Relaxed surfaces of CuNi3O4 (I4/mmm)

Miller indices refer to the conventional cell with roughly a = 4.1 Å, c = 8.7 Å. A slab's termination, or an adsorbate's site, needn't be the most stable one. Unless it was free, the lattice is the bulk crystal's, which may come from another functional.

A (001) slab (6 Cu, 18 Ni and 24 O atoms), relaxed in r2SCAN with the first 16 atoms held:
48
Lattice="5.8329 0 0 0 5.8267 0 0 0 24.9436" pbc="T T F"
Ni 0 0.003 11.354
Cu 2.916 0.003 11.354
O 1.458 1.46 11.354
O 4.375 1.46 11.354
Cu 0 2.916 11.354
Ni 2.916 2.916 11.354
O 1.458 4.373 11.354
O 4.375 4.373 11.354
O 0 0.006 13.402
O 2.916 2.919 13.402
Ni 1.458 1.461 13.496
Ni 4.375 1.461 13.496
Ni 1.458 4.374 13.496
Ni 4.375 4.374 13.496
O 2.916 0.003 13.59
O 0 2.916 13.59
Cu 2.916 2.902 6.98
Cu 0 5.815 6.98
O 1.46 1.451 7.099
O 4.373 1.451 7.099
Ni 0 2.902 7.114
O 1.456 4.364 7.099
O 4.376 4.364 7.099
Ni 2.916 5.815 7.114
O 2.916 0.005 9.129
O 0 2.919 9.129
Ni 1.46 1.459 9.188
Ni 4.373 1.459 9.188
Ni 1.457 4.373 9.188
Ni 4.376 4.373 9.188
O 0 0.001 9.34
O 2.916 2.915 9.34
Cu 0 0.009 15.595
Ni 2.916 0.008 15.62
O 1.46 1.464 15.599
O 4.373 1.464 15.599
Ni 0 2.922 15.62
Cu 2.916 2.922 15.595
O 1.457 4.377 15.599
O 4.376 4.377 15.599
O 0 0.022 17.693
O 2.916 0.021 17.686
Ni 1.456 1.479 17.663
Ni 4.376 1.479 17.663
O 0 2.934 17.686
O 2.916 2.935 17.693
Ni 1.46 4.393 17.663
Ni 4.373 4.393 17.663

A (100) slab (10 Cu, 30 Ni and 40 O atoms), relaxed in r2SCAN with the first 16 atoms held:
80
Lattice="8.2445 0 0 0.004 8.5676 0 0 0 22.3868" pbc="T T F"
O 2.07 2.045 11.192
O 6.192 2.045 11.192
Ni 0.008 2.139 11.193
Ni 4.13 2.139 11.193
O 0.009 4.281 11.193
Cu 2.07 4.281 11.193
O 4.131 4.281 11.193
Cu 6.192 4.281 11.193
Ni 0.01 6.423 11.193
Ni 4.132 6.423 11.193
O 2.07 6.517 11.194
O 6.192 6.517 11.194
O 0.011 8.565 11.193
Ni 2.072 8.565 11.193
O 4.133 8.565 11.193
Ni 6.194 8.565 11.193
Cu 2.063 4.286 6.945
Cu 6.185 4.286 6.945
O 4.12 4.286 7.045
O 8.242 4.286 7.045
Ni 2.058 0.005 7.09
O 4.119 0.006 7.071
Ni 6.18 0.005 7.09
O 8.241 0.006 7.071
O 2.059 2.197 7.073
Ni 4.12 2.153 7.104
O 6.181 2.197 7.073
Ni 8.242 2.153 7.104
O 2.06 6.381 7.071
Ni 4.116 6.425 7.102
O 6.182 6.381 7.071
Ni 8.238 6.425 7.102
Cu 0.001 0 9.126
Cu 4.123 0 9.126
O 0.005 2.243 9.13
Ni 2.064 2.173 9.128
O 4.127 2.243 9.13
Ni 6.186 2.173 9.129
Ni 0.003 4.283 9.102
Ni 4.125 4.283 9.102
O 0.007 6.32 9.127
O 4.13 6.32 9.127
Ni 2.065 6.395 9.13
Ni 6.188 6.395 9.13
O 2.066 8.564 9.11
O 6.189 8.564 9.11
O 2.066 4.283 9.265
O 6.188 4.283 9.265
O 2.073 4.279 13.122
O 6.196 4.279 13.122
O 0.01 2.242 13.26
Ni 2.074 2.167 13.257
O 4.132 2.242 13.26
Ni 6.196 2.167 13.256
Ni 0.014 4.278 13.285
Ni 4.136 4.278 13.285
O 0.013 6.319 13.257
O 4.135 6.319 13.257
Ni 2.076 6.389 13.258
Ni 6.198 6.389 13.258
Cu 0.016 8.562 13.261
O 2.077 8.565 13.277
Cu 4.139 8.562 13.261
O 6.2 8.565 13.277
Ni 0.024 2.136 15.284
Ni 4.146 2.136 15.284
O 2.08 2.181 15.316
O 6.202 2.181 15.316
O 0.02 4.276 15.341
O 4.142 4.276 15.341
Ni 0.02 6.409 15.283
O 2.08 6.365 15.314
Ni 4.142 6.409 15.283
O 6.203 6.365 15.314
O 0.02 8.556 15.315
Ni 2.081 8.557 15.296
O 4.143 8.556 15.315
Ni 6.204 8.557 15.296
Cu 2.077 4.275 15.441
Cu 6.199 4.275 15.441
